Relaxed structures: R-3m CaCN2(11-20) on P-3m1 SrMg2Bi2(0001)

4 cells of CaCN2(11-20) on 6 of SrMg2Bi2(0001), with [4-40-1] along [11-20]; the film is strained by −1.9% and −3.0% in the plane and +3.2% along its normal. The learned potential PET-MAD placed the film on the substrate, for up to three pairs of terminations. DFT then relaxed up to 6 Å on each side of the interface, with the rest of the substrate held and the rest of the film rigid, and the same atoms of each slab alone.

The interface (36 Bi, 40 C, 40 Ca, 36 Mg, 80 N and 18 Sr atoms), relaxed in r2SCAN+rVV10:
250
Lattice="-9.5916 0 0 2.3979 -12.4599 0 0 0 56" pbc="T T F"
Mg -4.798 -11.072 7.552
Mg -0.002 -11.072 7.552
Mg -7.196 -6.919 7.552
Mg -2.4 -6.919 7.552
Mg -4.798 -2.765 7.552
Mg -0.002 -2.765 7.552
Bi -7.194 -9.689 8.123
Bi -2.398 -9.689 8.123
Bi -4.796 -5.536 8.123
Bi 0 -5.536 8.123
Bi -7.194 -1.383 8.123
Bi -2.398 -1.383 8.123
Sr -7.19 -12.457 10.252
Sr -2.394 -12.457 10.252
Sr -4.792 -8.304 10.252
Sr 0.004 -8.304 10.252
Sr -7.19 -4.151 10.252
Sr -2.394 -4.151 10.252
Bi -4.796 -11.075 12.282
Bi 0 -11.075 12.282
Bi -7.194 -6.922 12.282
Bi -2.398 -6.922 12.282
Bi -4.796 -2.769 12.282
Bi 0 -2.769 12.282
Mg -7.194 -9.691 13.242
Mg -2.398 -9.691 13.242
Mg -4.796 -5.538 13.242
Mg 0 -5.538 13.242
Mg -7.194 -1.384 13.242
Mg -2.398 -1.384 13.242
Mg -4.796 -11.075 15.232
Mg 0 -11.075 15.232
Mg -7.194 -6.922 15.232
Mg -2.398 -6.922 15.232
Mg -4.796 -2.769 15.232
Mg 0 -2.769 15.232
Bi -7.194 -9.691 16.193
Bi -2.398 -9.691 16.193
Bi -4.796 -5.538 16.193
Bi 0 -5.538 16.193
Bi -7.194 -1.384 16.193
Bi -2.398 -1.384 16.193
Sr -4.796 -8.307 18.207
Sr 0 -8.307 18.207
Sr -7.194 -4.153 18.207
Sr -2.398 -4.153 18.207
Sr -4.796 0 18.207
Sr 0 0 18.207
Bi -4.796 -11.075 20.221
Bi 0 -11.075 20.221
Bi -7.194 -6.922 20.221
Bi -2.398 -6.922 20.221
Bi -4.796 -2.769 20.221
Bi 0 -2.769 20.221
Mg -7.194 -9.691 21.181
Mg -2.398 -9.691 21.181
Mg -4.796 -5.538 21.181
Mg 0 -5.538 21.181
Mg -7.194 -1.384 21.181
Mg -2.398 -1.384 21.181
Mg -4.796 -11.075 23.171
Mg 0 -11.075 23.171
Mg -7.194 -6.922 23.171
Mg -2.398 -6.922 23.171
Mg -4.796 -2.769 23.171
Mg 0 -2.769 23.171
Bi -7.194 -9.691 24.132
Bi -2.398 -9.691 24.132
Bi -4.796 -5.538 24.132
Bi 0 -5.538 24.132
Bi -7.194 -1.384 24.132
Bi -2.398 -1.384 24.132
Sr -7.142 -12.4 26.145
Sr 0.008 -8.442 26.145
Sr -7.084 -4.088 26.063
Sr -2.49 -4.143 26.125
Sr -4.759 -8.364 26.171
Sr -2.395 -12.455 26.305
Bi -7.161 -6.861 27.931
Bi 0.086 -2.81 27.883
Bi -4.886 -10.926 28.329
Mg 0.037 -5.514 28.34
Bi -2.383 -7.085 28.427
Bi 0.316 -11.133 28.484
Bi -4.85 -2.753 28.456
Mg -2.174 -1.692 29.031
Mg -7.386 -1.224 29.015
Mg -2.31 -10.079 29.2
Mg -4.795 -5.576 29.193
Mg 1.26 -8.559 29.856
N -1.855 -1.948 31.117
N -7.814 -1.538 31.062
Ca -6.724 -3.581 31.235
N -6.834 -7.818 31.332
C -6.181 -6.784 31.312
N -5.524 -5.74 31.262
N -1.854 -10.285 31.417
Ca -5.521 -9.849 31.403
C -2.099 -3.118 31.439
Ca -0.427 -12.331 31.47
C -1.006 -9.401 31.474
N -0.148 -8.523 31.453
Ca -1.435 -6.408 31.466
C -7.482 -0.483 31.617
N -2.296 -4.267 31.777
N -4.819 -11.907 32.18
Ca 0.022 -1.808 32.972
N -8.264 -3.877 33.08
N -5.349 -2.886 33.1
N 1.178 -12.175 33.201
C 1.83 -11.136 33.248
C -3.548 -8.043 33.249
N -2.874 -7.02 33.232
Ca -4.087 -4.928 33.21
C 0.712 -4.931 33.185
C -4.765 -1.81 33.163
N -4.183 -0.733 33.241
N -7.114 -10.103 33.276
N -4.219 -9.063 33.268
Ca 1.328 -8.032 33.308
N 0.101 -5.988 33.279
Ca -3.025 -11.153 33.41
Ca -6.843 -3.339 35.045
N -1.35 -2.352 34.982
N -8.135 -1.312 34.975
N -1.438 -10.663 35.136
Ca -5.648 -9.62 35.142
C -0.812 -9.611 35.125
N -0.186 -8.56 35.113
C -6.209 -6.461 35.113
Ca -1.425 -6.476 35.123
N -5.59 -5.406 35.061
N -2.671 -4.412 35.138
C -2.011 -3.382 35.059
C -7.491 -0.281 35.121
Ca -2.623 -0.307 35.104
N -6.829 -7.515 35.164
N -4.453 -11.707 35.272
N 1.193 -12.188 36.98
Ca -2.933 -11.162 36.98
C 1.866 -11.164 36.98
N -7.056 -10.138 36.981
N -4.203 -9.073 36.98
C -3.529 -8.049 36.98
Ca 1.264 -8.047 36.98
N -2.86 -7.023 36.981
N -0.006 -5.959 36.98
Ca -4.132 -4.932 36.98
C 0.667 -4.934 36.98
N -8.255 -3.908 36.981
N -5.402 -2.844 36.98
C -4.728 -1.819 36.98
Ca 0.065 -1.817 36.98
N -4.058 -0.793 36.981
N -4.358 -11.695 38.873
N -1.505 -10.631 38.872
Ca -5.63 -9.604 38.871
C -0.832 -9.607 38.872
N -0.162 -8.58 38.873
N -6.9 -7.516 38.872
C -6.227 -6.492 38.872
Ca -1.434 -6.489 38.871
N -5.557 -5.465 38.873
N -2.704 -4.401 38.872
Ca -6.829 -3.374 38.871
C -2.031 -3.377 38.872
N -1.361 -2.35 38.873
N -8.099 -1.286 38.872
C -7.426 -0.262 38.872
Ca -2.633 -0.259 38.871
N 1.193 -12.188 40.764
Ca -2.933 -11.162 40.763
C 1.866 -11.164 40.763
N -7.056 -10.138 40.765
N -4.203 -9.073 40.764
C -3.529 -8.049 40.763
Ca 1.264 -8.047 40.763
N -2.86 -7.023 40.765
N -0.006 -5.959 40.764
Ca -4.132 -4.932 40.763
C 0.667 -4.934 40.763
N -8.255 -3.908 40.765
N -5.402 -2.844 40.764
C -4.728 -1.819 40.763
Ca 0.065 -1.817 40.763
N -4.058 -0.793 40.765
N -4.358 -11.695 42.656
N -1.505 -10.631 42.655
Ca -5.63 -9.604 42.655
C -0.832 -9.607 42.655
N -0.162 -8.58 42.656
N -6.9 -7.516 42.655
C -6.227 -6.492 42.655
Ca -1.434 -6.489 42.655
N -5.557 -5.465 42.656
N -2.704 -4.401 42.655
Ca -6.829 -3.374 42.655
C -2.031 -3.377 42.655
N -1.361 -2.35 42.656
N -8.099 -1.286 42.655
C -7.426 -0.262 42.655
Ca -2.633 -0.259 42.655
N 1.235 -12.185 44.538
Ca -2.932 -11.153 44.518
N -4.16 -9.07 44.538
Ca 1.264 -8.038 44.518
N 0.036 -5.955 44.538
Ca -4.131 -4.923 44.518
N -5.359 -2.841 44.538
Ca 0.065 -1.808 44.518
C 1.88 -11.146 44.569
N -7.068 -10.104 44.596
C -3.515 -8.031 44.569
N -2.872 -6.989 44.596
C 0.682 -4.916 44.569
N -8.267 -3.874 44.596
C -4.714 -1.801 44.569
N -4.071 -0.759 44.596
N -4.413 -11.629 46.425
N -1.452 -10.616 46.373
C -0.839 -9.563 46.391
N -0.217 -8.514 46.425
N -6.847 -7.501 46.373
C -6.234 -6.448 46.391
N -5.612 -5.399 46.425
N -2.651 -4.386 46.373
C -2.038 -3.333 46.391
N -1.416 -2.284 46.425
N -8.046 -1.271 46.373
C -7.433 -0.218 46.391
Ca -5.587 -9.535 46.52
Ca -1.391 -6.42 46.52
Ca -6.786 -3.305 46.52
Ca -2.59 -0.19 46.52
Ca -2.922 -11.108 48.146
Ca 1.275 -7.993 48.146
Ca -4.121 -4.878 48.146
Ca 0.076 -1.763 48.146
N 1.482 -12.18 48.235
N -3.913 -9.065 48.235
N 0.283 -5.95 48.235
N -5.112 -2.836 48.235
C 1.967 -11.059 48.321
C -3.428 -7.944 48.321
C 0.768 -4.83 48.321
C -4.627 -1.714 48.321
N -7.139 -9.935 48.373
N -2.943 -6.82 48.373
N -8.338 -3.705 48.373
N -4.142 -0.59 48.373

The strained slab of R-3m CaCN2(11-20) alone (40 C, 40 Ca and 80 N atoms), relaxed in r2SCAN+rVV10:
160
Lattice="-9.5916 0 0 2.3979 -12.4599 0 0 0 30.24" pbc="T T F"
N -4.419 -11.508 6.624
N -0.223 -8.393 6.624
N -5.618 -5.278 6.624
N -1.422 -2.163 6.624
N -1.193 -10.642 6.749
C -0.712 -9.516 6.68
N -6.588 -7.527 6.749
C -6.108 -6.401 6.68
N -2.392 -4.412 6.749
C -1.911 -3.286 6.68
N -7.787 -1.297 6.749
C -7.306 -0.171 6.68
Ca -5.532 -9.536 6.799
Ca -1.335 -6.421 6.799
Ca -6.731 -3.306 6.799
Ca -2.535 -0.191 6.799
Ca -2.847 -11.125 8.445
Ca 1.35 -8.01 8.445
Ca -4.046 -4.895 8.445
Ca 0.151 -1.78 8.445
C 1.939 -11.135 8.548
N -7.025 -10.086 8.51
C -3.456 -8.02 8.548
N -2.829 -6.971 8.51
C 0.74 -4.905 8.548
N -8.224 -3.857 8.51
C -4.655 -1.79 8.548
N -4.028 -0.742 8.51
N 1.31 -12.182 8.582
N -4.085 -9.067 8.582
N 0.112 -5.952 8.582
N -5.284 -2.837 8.582
N -4.321 -11.679 10.367
N -1.413 -10.65 10.42
Ca -5.575 -9.611 10.426
C -0.768 -9.607 10.394
N -0.124 -8.564 10.367
N -6.808 -7.535 10.42
C -6.164 -6.492 10.394
Ca -1.379 -6.496 10.426
N -5.52 -5.449 10.367
N -2.612 -4.42 10.42
Ca -6.774 -3.381 10.426
C -1.967 -3.377 10.394
N -1.323 -2.334 10.367
N -8.007 -1.305 10.42
C -7.363 -0.262 10.394
Ca -2.578 -0.267 10.426
N 1.244 -12.207 12.285
Ca -2.881 -11.18 12.284
C 1.917 -11.182 12.284
N -7.005 -10.156 12.286
N -4.151 -9.092 12.285
C -3.478 -8.068 12.284
Ca 1.315 -8.065 12.284
N -2.808 -7.041 12.286
N 0.045 -5.977 12.285
C 0.718 -4.952 12.284
Ca -4.08 -4.95 12.284
N -8.204 -3.926 12.286
N -5.351 -2.862 12.285
C -4.677 -1.837 12.284
Ca 0.116 -1.835 12.284
N -4.007 -0.811 12.286
N -4.307 -11.713 14.177
N -1.454 -10.649 14.176
Ca -5.579 -9.622 14.175
C -0.78 -9.625 14.176
N -0.111 -8.598 14.177
N -6.849 -7.534 14.176
C -6.176 -6.51 14.176
Ca -1.383 -6.507 14.175
N -5.506 -5.484 14.177
N -2.653 -4.419 14.176
Ca -6.778 -3.392 14.175
C -1.979 -3.395 14.176
N -1.31 -2.369 14.177
N -8.048 -1.304 14.176
C -7.375 -0.28 14.176
Ca -2.582 -0.278 14.175
N 1.244 -12.207 16.068
Ca -2.881 -11.18 16.067
C 1.917 -11.182 16.067
N -7.005 -10.156 16.069
N -4.151 -9.092 16.068
C -3.478 -8.068 16.067
Ca 1.315 -8.065 16.067
N -2.808 -7.041 16.069
N 0.045 -5.977 16.068
C 0.718 -4.952 16.067
Ca -4.08 -4.95 16.067
N -8.204 -3.926 16.069
N -5.351 -2.862 16.068
C -4.677 -1.837 16.067
Ca 0.116 -1.835 16.067
N -4.007 -0.811 16.069
N -4.307 -11.713 17.961
N -1.454 -10.649 17.959
Ca -5.579 -9.622 17.959
C -0.78 -9.625 17.959
N -0.111 -8.598 17.961
N -6.849 -7.534 17.959
C -6.176 -6.51 17.959
Ca -1.383 -6.507 17.959
N -5.506 -5.484 17.961
N -2.653 -4.419 17.959
Ca -6.778 -3.392 17.959
C -1.979 -3.395 17.959
N -1.31 -2.369 17.961
N -8.048 -1.304 17.959
C -7.375 -0.28 17.959
Ca -2.582 -0.278 17.959
N 1.286 -12.204 19.843
Ca -2.881 -11.171 19.823
N -4.109 -9.088 19.843
Ca 1.315 -8.056 19.823
N 0.087 -5.973 19.843
Ca -4.08 -4.941 19.823
N -5.308 -2.859 19.843
Ca 0.116 -1.826 19.823
C 1.932 -11.164 19.873
N -7.017 -10.122 19.901
C -3.464 -8.049 19.873
N -2.82 -7.007 19.901
C 0.733 -4.934 19.873
N -8.216 -3.892 19.901
C -4.663 -1.819 19.873
N -4.019 -0.777 19.901
N -4.362 -11.647 21.729
N -1.401 -10.634 21.677
C -0.788 -9.581 21.695
N -0.166 -8.532 21.729
N -6.796 -7.519 21.677
C -6.183 -6.466 21.695
N -5.561 -5.417 21.729
N -2.6 -4.404 21.677
C -1.987 -3.351 21.695
N -1.365 -2.302 21.729
N -7.995 -1.289 21.677
C -7.382 -0.236 21.695
Ca -5.536 -9.553 21.824
Ca -1.34 -6.438 21.824
Ca -6.735 -3.323 21.824
Ca -2.539 -0.208 21.824
Ca -2.87 -11.126 23.45
Ca 1.326 -8.011 23.45
Ca -4.069 -4.896 23.45
Ca 0.127 -1.782 23.45
N 1.533 -12.198 23.539
N -3.862 -9.084 23.539
N 0.334 -5.969 23.539
N -5.061 -2.854 23.539
C 2.018 -11.078 23.625
C -3.377 -7.962 23.625
C 0.82 -4.848 23.625
C -4.576 -1.733 23.625
N -7.088 -9.953 23.677
N -2.892 -6.838 23.677
N -8.287 -3.723 23.677
N -4.091 -0.608 23.677
